Relaxed structures: Fm-3m Cs2PbCl6(100) on C2/c BiVO4(010)

1 cell of Cs2PbCl6(100) on 2 of BiVO4(010), with [01-1] along [100]; the film is strained by −1.4% and −1.5% in the plane and +1.5% along its normal. The learned potential PET-MAD placed the film on the substrate, for up to three pairs of terminations. DFT then relaxed up to 6 Å on each side of the interface, with the rest of the substrate held and the rest of the film rigid, and the same atoms of each slab alone.

The interface (16 Bi, 24 Cl, 8 Cs, 64 O, 4 Pb and 16 V atoms), relaxed in r2SCAN+rVV10:
132
Lattice="-5.1087 5.1177 0 -5.112 -5.1177 0 0 0 60.48" pbc="T T F"
O -4.595 -1.139 7.519
O -8.204 1.145 7.514
O -3.094 1.145 7.514
O -4.593 3.979 7.519
Bi -6.381 -2.555 8.49
V -8.945 0.001 8.456
V -3.835 0.001 8.456
Bi -6.38 2.562 8.49
O -7.616 -0.827 9.342
O -2.506 -0.827 9.342
O -5.147 -4.286 9.362
O -5.145 0.831 9.362
O -5.132 -1.796 10.294
O -7.636 1.801 10.301
O -2.525 1.801 10.301
O -5.131 3.321 10.294
V -3.833 -2.56 11.197
Bi -6.386 -0.001 11.199
Bi -1.275 -0.001 11.199
V -3.831 2.557 11.197
O -4.519 -3.791 12.143
O -8.263 -1.323 12.137
O -3.153 -1.323 12.137
O -4.517 1.327 12.143
O -5.676 -1.288 13.245
O -7.1 1.288 13.245
O -1.99 1.288 13.245
O -5.674 3.829 13.245
V -6.389 -2.559 14.167
Bi -8.943 0 14.162
Bi -3.833 0 14.162
V -6.387 2.559 14.167
O -5.112 -3.282 15.083
O -7.666 -1.835 15.083
O -2.555 -1.835 15.083
O -5.11 1.835 15.083
O -5.111 -0.724 16.121
O -7.665 0.723 16.121
O -2.555 0.723 16.121
O -5.109 4.394 16.121
Bi -3.834 -2.559 17.042
V -6.388 0 17.037
V -1.278 0 17.037
Bi -3.832 2.559 17.042
O -5.676 -3.847 17.959
O -7.101 -1.271 17.959
O -1.991 -1.271 17.959
O -5.675 1.271 17.959
O -4.546 -1.271 19.027
O -8.23 1.271 19.027
O -3.12 1.271 19.027
O -4.544 3.847 19.027
Bi -6.389 -2.559 19.944
V -8.943 0 19.949
V -3.833 0 19.949
Bi -6.387 2.559 19.944
O -5.112 -4.394 20.865
O -7.666 -0.724 20.865
O -2.556 -0.723 20.865
O -5.11 0.723 20.865
O -5.111 -1.835 21.903
O -7.665 1.835 21.903
O -2.555 1.835 21.903
O -5.109 3.282 21.903
V -3.834 -2.559 22.819
Bi -6.388 0 22.824
Bi -1.278 0 22.824
V -3.832 2.559 22.819
O -4.547 -3.829 23.741
O -8.231 -1.288 23.741
O -3.12 -1.288 23.741
O -4.545 1.288 23.741
O -5.69 3.797 24.843
O -5.713 -1.333 24.857
O -7.07 1.328 24.858
O -1.967 1.32 24.862
V -6.397 -2.564 25.805
Bi -8.944 0.021 25.776
Bi -3.838 -0.029 25.793
V -6.385 2.572 25.792
O -5.091 -3.321 26.693
O -7.703 -1.797 26.709
O -2.566 -1.798 26.682
O -5.095 1.787 26.715
O -5.086 -0.851 27.64
O -2.627 0.817 27.633
O -5.068 4.285 27.609
O -7.75 0.829 27.674
V -6.402 -0.009 28.508
V -1.268 0.014 28.5
Bi -3.86 2.55 28.464
Bi -3.883 -2.599 28.599
O -5.612 -3.912 29.403
O -7.129 -1.142 29.483
O -1.958 -1.109 29.472
O -5.635 1.113 29.473
Cl -3.692 -2.722 31.79
Cs -6.238 -0.154 32.217
Cl -6.229 -2.735 34.488
Pb -3.701 -2.728 34.453
Cl -3.68 -0.199 34.484
Cl -8.825 -0.139 34.475
Cl -6.281 2.401 34.487
Cl -3.702 -2.734 37.017
Cs -6.257 -0.173 37.145
Cs -1.146 -0.173 37.108
Cl -3.701 2.385 37.202
Cl -6.28 -2.76 39.762
Cl -8.785 -0.199 39.765
Cl -3.729 -0.152 39.762
Cl -6.235 2.407 39.762
Pb -3.701 2.383 39.762
Cl -3.701 2.383 42.317
Cs -6.259 -0.174 42.394
Cs -1.149 -0.176 42.393
Cl -3.703 -2.733 42.472
Cl -6.237 -2.711 45.026
Pb -3.703 -2.734 45.026
Cl -8.84 -0.152 45.026
Cl -3.675 -0.199 45.029
Cl -6.279 2.358 45.026
Cl -3.705 -2.737 47.577
Cs -6.258 -0.177 47.704
Cs -1.148 -0.177 47.651
Cl -3.7 2.385 47.804
Cl -6.283 -2.754 50.337
Cl -8.814 -0.21 50.345
Cl -3.701 -0.153 50.334
Cl -6.232 2.389 50.335
Pb -3.702 2.378 50.353
Cs -1.154 -0.186 52.644
Cl -3.709 2.369 52.924

The strained slab of Fm-3m Cs2PbCl6(100) alone (24 Cl, 8 Cs and 4 Pb atoms), relaxed in r2SCAN+rVV10:
36
Lattice="-5.1087 5.1177 0 -5.112 -5.1177 0 0 0 34.56" pbc="T T F"
Cl -3.707 -2.746 6.751
Cs -6.265 -0.185 7.056
Pb -3.707 -2.743 9.325
Cl -6.243 -2.736 9.36
Cl -8.81 -0.162 9.364
Cl -3.712 -0.206 9.358
Cl -6.279 2.367 9.361
Cl -3.708 -2.74 11.885
Cs -6.26 -0.182 12.029
Cs -1.15 -0.183 11.977
Cl -3.705 2.378 12.092
Cl -6.284 -2.765 14.647
Cl -8.788 -0.204 14.649
Cl -3.733 -0.157 14.646
Cl -6.238 2.402 14.647
Pb -3.704 2.379 14.646
Cl -3.704 2.378 17.201
Cs -6.263 -0.179 17.278
Cs -1.152 -0.18 17.278
Cl -3.707 -2.738 17.356
Cl -6.24 -2.716 19.911
Pb -3.706 -2.739 19.91
Cl -8.843 -0.157 19.91
Cl -3.678 -0.204 19.913
Cl -6.282 2.353 19.911
Cl -3.708 -2.742 22.462
Cs -1.152 -0.182 22.536
Cs -6.262 -0.182 22.588
Cl -3.703 2.38 22.689
Cl -6.287 -2.759 25.222
Cl -8.817 -0.215 25.23
Cl -3.705 -0.158 25.218
Cl -6.235 2.385 25.219
Pb -3.705 2.374 25.238
Cs -1.157 -0.19 27.528
Cl -3.712 2.364 27.808

The interface (16 Bi, 24 Cl, 8 Cs, 64 O, 4 Pb and 16 V atoms), relaxed in r2SCAN+rVV10:
132
Lattice="-5.1087 5.1177 0 -5.112 -5.1177 0 0 0 60.48" pbc="T T F"
O -7.814 1.825 7.526
O -2.704 1.825 7.526
O -4.989 -1.79 7.555
O -4.987 3.327 7.555
V -3.837 -2.558 8.482
Bi -6.379 -0.02 8.513
Bi -1.269 -0.02 8.513
V -3.836 2.559 8.482
O -4.661 -3.889 9.367
O -8.112 -1.245 9.379
O -3.001 -1.245 9.379
O -4.659 1.229 9.367
O -5.63 -1.258 10.325
O -7.146 1.259 10.324
O -2.035 1.259 10.324
O -5.629 3.86 10.325
V -6.392 -2.56 11.224
Bi -8.941 0.001 11.227
Bi -3.83 0.001 11.227
V -6.391 2.558 11.224
O -5.154 -3.247 12.164
O -7.625 -1.872 12.169
O -2.515 -1.872 12.169
O -5.153 1.871 12.164
O -5.111 -0.724 13.256
O -7.665 0.723 13.256
O -2.555 0.723 13.256
O -5.109 4.394 13.256
Bi -3.834 -2.559 14.177
V -6.388 0 14.172
V -1.278 0 14.172
Bi -3.832 2.559 14.177
O -5.676 -3.847 15.093
O -7.101 -1.271 15.093
O -1.991 -1.271 15.093
O -5.675 1.271 15.093
O -4.546 -1.271 16.161
O -8.23 1.271 16.161
O -3.12 1.271 16.161
O -4.544 3.847 16.161
Bi -6.389 -2.559 17.078
V -8.943 0 17.083
V -3.833 0 17.083
Bi -6.387 2.559 17.078
O -5.112 -4.394 17.999
O -7.666 -0.724 17.999
O -2.556 -0.723 17.999
O -5.11 0.723 17.999
O -5.111 -1.835 19.038
O -7.665 1.835 19.038
O -2.555 1.835 19.038
O -5.109 3.282 19.038
V -3.834 -2.559 19.954
Bi -6.388 0 19.959
Bi -1.278 0 19.959
V -3.832 2.559 19.954
O -4.547 -3.829 20.875
O -8.231 -1.288 20.875
O -3.12 -1.288 20.875
O -4.545 1.288 20.875
O -5.676 -1.288 21.943
O -7.1 1.288 21.943
O -1.99 1.288 21.943
O -5.674 3.829 21.943
V -6.389 -2.559 22.865
Bi -8.943 0 22.86
Bi -3.833 0 22.86
V -6.387 2.559 22.865
O -5.112 -3.282 23.781
O -7.666 -1.835 23.781
O -2.555 -1.835 23.781
O -5.11 1.835 23.781
O -5.16 -0.682 24.894
O -7.631 0.696 24.866
O -2.5 0.687 24.867
O -5.135 4.415 24.874
Bi -3.854 -2.539 25.819
V -6.412 0.001 25.823
V -1.267 -0.019 25.812
Bi -3.797 2.527 25.798
O -5.617 -3.852 26.737
O -7.137 -1.302 26.715
O -2.028 -1.311 26.701
O -5.616 1.297 26.73
O -8.082 1.272 27.599
O -2.996 1.293 27.678
O -4.642 3.729 27.658
O -4.628 -1.379 27.762
V -8.919 -0.036 28.474
Bi -6.343 2.47 28.503
Bi -6.361 -2.651 28.62
V -3.849 0.013 28.604
O -4.954 -4.389 29.432
O -7.805 -0.738 29.473
O -5.043 0.845 29.476
O -2.733 -0.639 29.599
Cl -6.678 -2.873 31.772
Cs -9.232 -0.345 32.179
Pb -6.64 -2.863 34.431
Cl -4.111 -2.858 34.422
Cl -6.633 -0.336 34.44
Cl -1.539 -0.275 34.484
Cl -4.056 2.235 34.487
Cl -6.616 -2.852 36.993
Cs -9.18 -0.303 37.126
Cs -4.07 -0.309 37.083
Cl -6.624 2.249 37.18
Cl -4.045 -2.846 39.74
Cl -6.648 -0.287 39.74
Cl -1.482 -0.334 39.743
Pb -6.62 2.248 39.74
Cl -4.087 2.222 39.74
Cl -6.619 2.248 42.295
Cl -6.622 -2.869 42.45
Cs -9.178 -0.31 42.372
Cs -4.067 -0.311 42.371
Pb -6.621 -2.87 45.004
Cl -4.088 -2.896 45.004
Cl -6.593 -0.334 45.007
Cl -1.538 -0.287 45.004
Cl -4.043 2.271 45.004
Cl -6.623 -2.873 47.555
Cs -4.067 -0.312 47.629
Cs -9.177 -0.313 47.682
Cl -6.618 2.249 47.782
Cl -4.041 -2.864 50.313
Cl -6.62 -0.289 50.312
Cl -1.512 -0.346 50.323
Pb -6.62 2.243 50.332
Cl -4.09 2.228 50.315
Cs -4.072 -0.321 52.622
Cl -6.627 2.234 52.902
